Relaxed structures from a DFT study of the etch step (*Ge)(*GeH)(*Si)SiH + H2O(g) + H2O(g) → (*Ge)(*GeH)(*Si)Si(OH) + H2(g) + H2O(g) (H2O replacing H, with a second H2O as the proton's relay) on Si0.5Ge0.5(100)-(2×1), with one H on each dimer atom

They can include metastable forms and reference structures, such as a clean host or a free molecule. Learned potentials proposed many of the starting structures, and made any amorphous part.

A slab (Ge28H28O2Si28), relaxed in r2SCAN+rVV10 with the first 32 atoms held:
86
Lattice="11.0667 0 0 0 11.0667 0 0 0 27.5" pbc="T T F"
H 3.598 0.842 6.015
H 9.121 0.841 6.005
H 4.704 1.916 6.021
H 10.257 1.954 6.036
H 0.807 3.582 6.037
H 6.372 3.599 6.017
H 1.93 4.685 6.029
H 7.483 4.721 6.046
H 9.133 6.326 6.044
H 3.584 6.371 6
H 4.724 7.489 6.036
H 10.237 7.505 6.044
H 0.831 9.102 6.049
H 6.342 9.119 6.042
H 1.928 10.234 6.017
H 7.467 10.225 6.018
Ge 2.767 0 6.959
Ge 8.3 0 6.959
Si 0 2.767 6.959
Ge 5.533 2.767 6.959
Ge 2.767 5.533 6.959
Si 8.3 5.533 6.959
Si 0 8.3 6.959
Si 5.533 8.3 6.959
Si 1.383 1.383 8.343
Ge 6.917 1.383 8.343
Si 4.15 4.15 8.343
Ge 9.683 4.15 8.343
Si 1.383 6.917 8.343
Si 6.917 6.917 8.343
Ge 4.15 9.683 8.343
Ge 9.683 9.683 8.343
Si 2.725 2.81 9.674
Si 0.052 5.514 9.702
Ge 5.533 5.534 9.723
Ge 2.753 8.279 9.743
Si 8.258 8.301 9.687
Si 5.548 11.045 9.713
Ge 11.065 0.044 9.76
Ge 8.332 2.741 9.785
Ge 4.118 1.384 10.981
Ge 9.667 6.901 10.985
Si 1.378 4.139 11.136
Si 6.934 4.161 11.06
Si 1.392 9.699 11.06
Si 9.716 1.399 11.226
Ge 4.159 6.918 11.225
Ge 6.897 9.656 11.167
Ge 5.53 2.776 12.364
Si 8.283 5.543 12.354
Ge 11.06 8.312 12.37
Si 2.767 11.06 12.352
Si 0.043 2.774 12.566
Ge 2.732 5.502 12.636
Ge 8.335 11.049 12.618
Si 5.529 8.3 12.651
Si 1.455 1.3 13.808
Ge 9.649 4.242 13.839
Si 6.988 6.827 13.846
Si 4.066 9.773 13.84
Ge 6.834 1.427 13.915
Si 9.773 9.61 13.897
Ge 4.234 4.083 13.958
Ge 1.294 6.992 13.96
Si 4.99 0.462 15.092
Ge 3.255 2.183 15.139
Ge 7.81 3.295 15.133
Si 6.106 5.037 15.106
Si 10.533 6.043 15.149
Ge 8.806 7.775 15.106
Ge 2.231 8.915 15.129
Si 0.484 10.619 15.052
H 0.133 11.038 16.443
H 5.338 0.044 16.491
H 5.833 5.394 16.529
H 10.841 5.641 16.55
O 3.035 5.949 16.533
H 8.365 8.151 16.541
H 2.834 2.514 16.583
H 8.215 2.951 16.577
H 2.589 8.649 16.597
H 3.759 6.577 16.684
O 5.197 7.978 16.729
H 6.15 7.856 16.802
H 5.055 8.926 16.831
H 3.297 5.155 17.007

A slab (Ge28H28O2Si28), relaxed in r2SCAN+rVV10 with the first 32 atoms held:
86
Lattice="11.0667 0 0 0 11.0667 0 0 0 27.5" pbc="T T F"
H 3.598 0.842 6.015
H 9.121 0.841 6.005
H 4.704 1.916 6.021
H 10.257 1.954 6.036
H 0.807 3.582 6.037
H 6.372 3.599 6.017
H 1.93 4.685 6.029
H 7.483 4.721 6.046
H 9.133 6.326 6.044
H 3.584 6.371 6
H 4.724 7.489 6.036
H 10.237 7.505 6.044
H 0.831 9.102 6.049
H 6.342 9.119 6.042
H 1.928 10.234 6.017
H 7.467 10.225 6.018
Ge 2.767 0 6.959
Ge 8.3 0 6.959
Si 0 2.767 6.959
Ge 5.533 2.767 6.959
Ge 2.767 5.533 6.959
Si 8.3 5.533 6.959
Si 0 8.3 6.959
Si 5.533 8.3 6.959
Si 1.383 1.383 8.343
Ge 6.917 1.383 8.343
Si 4.15 4.15 8.343
Ge 9.683 4.15 8.343
Si 1.383 6.917 8.343
Si 6.917 6.917 8.343
Ge 4.15 9.683 8.343
Ge 9.683 9.683 8.343
Si 2.723 2.807 9.675
Si 0.045 5.513 9.704
Ge 5.535 5.533 9.722
Ge 2.759 8.277 9.739
Si 8.259 8.301 9.69
Si 5.551 11.041 9.712
Ge 11.064 0.048 9.76
Ge 8.332 2.746 9.787
Ge 4.119 1.378 10.977
Ge 9.657 6.894 10.994
Si 1.401 9.702 11.047
Si 1.36 4.127 11.134
Si 6.938 4.169 11.066
Si 9.714 1.406 11.228
Ge 4.167 6.921 11.223
Ge 6.905 9.662 11.172
Ge 5.541 2.763 12.349
Ge 11.063 8.321 12.346
Si 8.265 5.554 12.386
Si 2.767 11.059 12.353
Si 0.026 2.773 12.59
Ge 2.729 5.488 12.603
Ge 8.341 11.063 12.626
Si 5.543 8.3 12.653
Si 1.457 1.291 13.819
Si 4.083 9.775 13.832
Ge 6.841 1.446 13.931
Ge 4.234 4.072 13.913
Ge 9.617 4.242 13.876
Si 6.977 6.843 13.896
Ge 1.282 6.976 13.919
Si 9.791 9.61 13.88
Si 4.991 0.47 15.09
Ge 3.258 2.192 15.131
Si 6.036 5.061 15.131
Si 10.519 6.064 15.145
Ge 8.813 7.811 15.117
Ge 2.257 8.877 15.103
Si 0.504 10.594 15.059
Ge 7.76 3.328 15.188
H 5.339 0.058 16.49
H 5.559 5.399 16.496
H 10.875 5.682 16.544
H 8.468 8.294 16.531
H 0.156 10.991 16.456
H 2.843 2.535 16.571
H 8.165 2.961 16.622
H 2.653 8.54 16.56
O 5.721 8.122 16.938
H 5.811 9.081 16.9
H 4.77 7.971 16.97
H 7.066 6.735 17.611
O 7.674 5.997 17.768
H 8.442 6.4 18.18

A slab (Ge28H28O2Si28), relaxed in r2SCAN+rVV10 with the first 32 atoms held:
86
Lattice="11.0667 0 0 0 11.0667 0 0 0 27.5" pbc="T T F"
H 3.598 0.842 6.015
H 9.121 0.841 6.005
H 4.704 1.916 6.021
H 10.257 1.954 6.036
H 0.807 3.582 6.037
H 6.372 3.599 6.017
H 1.93 4.685 6.029
H 7.483 4.721 6.046
H 9.133 6.326 6.044
H 3.584 6.371 6
H 4.724 7.489 6.036
H 10.237 7.505 6.044
H 0.831 9.102 6.049
H 6.342 9.119 6.042
H 1.928 10.234 6.017
H 7.467 10.225 6.018
Ge 2.767 0 6.959
Ge 8.3 0 6.959
Si 0 2.767 6.959
Ge 5.533 2.767 6.959
Ge 2.767 5.533 6.959
Si 8.3 5.533 6.959
Si 0 8.3 6.959
Si 5.533 8.3 6.959
Si 1.383 1.383 8.343
Ge 6.917 1.383 8.343
Si 4.15 4.15 8.343
Ge 9.683 4.15 8.343
Si 1.383 6.917 8.343
Si 6.917 6.917 8.343
Ge 4.15 9.683 8.343
Ge 9.683 9.683 8.343
Si 2.725 2.807 9.676
Si 0.052 5.512 9.702
Ge 5.533 5.533 9.721
Ge 2.754 8.276 9.741
Si 8.258 8.303 9.688
Si 5.549 11.049 9.714
Ge 11.065 0.045 9.759
Ge 8.331 2.741 9.786
Ge 4.12 1.387 10.987
Ge 9.669 6.902 10.984
Si 1.372 4.132 11.137
Si 6.93 4.161 11.061
Si 1.395 9.698 11.053
Si 9.715 1.399 11.226
Ge 4.158 6.914 11.223
Ge 6.904 9.666 11.167
Si 8.283 5.543 12.349
Ge 5.522 2.788 12.374
Ge 11.057 8.321 12.365
Si 2.771 11.051 12.35
Si 0.039 2.766 12.575
Ge 2.726 5.494 12.63
Si 5.533 8.304 12.636
Ge 8.341 11.059 12.631
Si 1.455 1.28 13.809
Ge 9.636 4.239 13.847
Si 6.992 6.841 13.83
Si 4.077 9.769 13.838
Ge 6.827 1.438 13.92
Ge 1.292 6.993 13.939
Si 9.782 9.612 13.906
Ge 4.213 4.086 13.975
Si 4.998 0.45 15.101
Ge 3.256 2.163 15.132
Ge 7.779 3.321 15.149
Si 6.076 5.081 15.101
Si 10.514 6.062 15.122
Ge 8.791 7.791 15.111
Ge 2.264 8.879 15.137
Si 0.51 10.593 15.068
H 5.348 0.045 16.496
O 2.767 5.515 16.482
H 5.784 5.529 16.498
H 10.828 5.669 16.532
H 8.361 8.155 16.541
H 0.16 11.019 16.456
H 2.796 2.446 16.575
H 8.183 2.983 16.598
H 2.659 8.556 16.583
H 1.889 5.658 16.846
H 3.254 5.044 17.184
H 4.16 3.141 18.034
H 5.191 4.266 18.048
O 4.304 4.04 18.35

A slab (Ge28H28O2Si28), relaxed in r2SCAN+rVV10 with the first 32 atoms held:
86
Lattice="11.0667 0 0 0 11.0667 0 0 0 27.5" pbc="T T F"
H 3.598 0.842 6.015
H 9.121 0.841 6.005
H 4.704 1.916 6.021
H 10.257 1.954 6.036
H 0.807 3.582 6.037
H 6.372 3.599 6.017
H 1.93 4.685 6.029
H 7.483 4.721 6.046
H 9.133 6.326 6.044
H 3.584 6.371 6
H 4.724 7.489 6.036
H 10.237 7.505 6.044
H 0.831 9.102 6.049
H 6.342 9.119 6.042
H 1.928 10.234 6.017
H 7.467 10.225 6.018
Ge 2.767 0 6.959
Ge 8.3 0 6.959
Si 0 2.767 6.959
Ge 5.533 2.767 6.959
Ge 2.767 5.533 6.959
Si 8.3 5.533 6.959
Si 0 8.3 6.959
Si 5.533 8.3 6.959
Si 1.383 1.383 8.343
Ge 6.917 1.383 8.343
Si 4.15 4.15 8.343
Ge 9.683 4.15 8.343
Si 1.383 6.917 8.343
Si 6.917 6.917 8.343
Ge 4.15 9.683 8.343
Ge 9.683 9.683 8.343
Si 2.722 2.807 9.675
Si 0.045 5.513 9.704
Ge 5.535 5.533 9.722
Ge 2.759 8.277 9.739
Si 8.258 8.301 9.69
Si 5.551 11.041 9.712
Ge 11.064 0.048 9.76
Ge 8.332 2.747 9.787
Ge 4.119 1.378 10.977
Ge 9.656 6.894 10.994
Si 1.401 9.702 11.047
Si 1.36 4.127 11.134
Si 6.938 4.17 11.066
Si 9.715 1.406 11.228
Ge 4.166 6.921 11.223
Ge 6.905 9.662 11.172
Ge 5.541 2.763 12.349
Ge 11.063 8.321 12.346
Si 8.265 5.554 12.386
Si 2.767 11.059 12.353
Si 0.026 2.773 12.59
Ge 2.728 5.488 12.604
Ge 8.341 11.063 12.625
Si 5.543 8.3 12.653
Si 1.457 1.291 13.82
Si 4.083 9.775 13.833
Ge 6.841 1.446 13.931
Ge 4.234 4.072 13.913
Ge 9.617 4.243 13.877
Si 6.977 6.844 13.896
Ge 1.282 6.976 13.92
Si 9.79 9.61 13.879
Si 4.992 0.469 15.09
Ge 3.258 2.192 15.131
Si 6.035 5.062 15.131
Si 10.518 6.065 15.146
Ge 8.812 7.812 15.117
Ge 2.257 8.877 15.104
Si 0.503 10.594 15.059
Ge 7.759 3.328 15.189
H 5.34 0.058 16.49
H 5.556 5.4 16.495
H 10.873 5.685 16.545
H 8.466 8.297 16.531
H 0.155 10.99 16.456
H 2.845 2.534 16.572
H 8.163 2.96 16.622
H 2.654 8.539 16.561
O 5.716 8.125 16.937
H 5.819 9.083 16.895
H 4.763 7.988 16.97
H 7.062 6.737 17.613
O 7.669 5.997 17.765
H 8.431 6.392 18.196

A slab (Ge28H24OSi28), relaxed in r2SCAN+rVV10 with the first 32 atoms held:
81
Lattice="11.0667 0 0 0 11.0667 0 0 0 27.5" pbc="T T F"
H 3.598 0.842 6.015
H 9.121 0.841 6.005
H 4.704 1.916 6.021
H 10.257 1.954 6.036
H 0.807 3.582 6.037
H 6.372 3.599 6.017
H 1.93 4.685 6.029
H 7.483 4.721 6.046
H 9.133 6.326 6.044
H 3.584 6.371 6
H 4.724 7.489 6.036
H 10.237 7.505 6.044
H 0.831 9.102 6.049
H 6.342 9.119 6.042
H 1.928 10.234 6.017
H 7.467 10.225 6.018
Ge 2.767 0 6.959
Ge 8.3 0 6.959
Si 0 2.767 6.959
Ge 5.533 2.767 6.959
Ge 2.767 5.533 6.959
Si 8.3 5.533 6.959
Si 0 8.3 6.959
Si 5.533 8.3 6.959
Si 1.383 1.383 8.343
Ge 6.917 1.383 8.343
Si 4.15 4.15 8.343
Ge 9.683 4.15 8.343
Si 1.383 6.917 8.343
Si 6.917 6.917 8.343
Ge 4.15 9.683 8.343
Ge 9.683 9.683 8.343
Si 2.725 2.807 9.675
Si 0.048 5.513 9.702
Ge 5.534 5.534 9.721
Ge 2.755 8.278 9.741
Si 8.257 8.303 9.688
Si 5.549 11.049 9.715
Ge 11.065 0.046 9.76
Ge 8.334 2.739 9.787
Ge 4.12 1.388 10.988
Ge 9.662 6.899 10.987
Si 1.365 4.127 11.132
Si 6.936 4.163 11.058
Si 1.397 9.702 11.055
Si 9.716 1.396 11.231
Ge 4.163 6.919 11.222
Ge 6.906 9.668 11.167
Ge 5.544 2.776 12.368
Si 8.28 5.539 12.361
Ge 11.054 8.323 12.36
Si 2.771 11.056 12.355
Si 0.038 2.763 12.58
Ge 2.727 5.488 12.61
Si 5.538 8.308 12.639
Ge 8.342 11.054 12.636
Si 1.459 1.284 13.821
Si 6.993 6.846 13.843
Si 4.082 9.774 13.838
Ge 6.836 1.435 13.935
Ge 4.229 4.083 13.945
Ge 9.633 4.232 13.855
Ge 1.286 6.984 13.923
Si 9.783 9.604 13.911
Si 4.999 0.455 15.108
Ge 3.263 2.176 15.135
Si 6.06 5.098 15.12
Si 10.525 6.049 15.133
Ge 8.802 7.782 15.125
Ge 2.267 8.871 15.122
Si 0.512 10.587 15.07
Ge 7.771 3.327 15.157
H 5.344 0.046 16.502
H 10.869 5.653 16.53
H 0.168 10.999 16.464
H 2.838 2.517 16.575
H 8.179 2.985 16.602
O 5.699 5.671 16.633
H 8.379 8.156 16.552
H 2.665 8.531 16.567
H 5.221 5.083 17.224
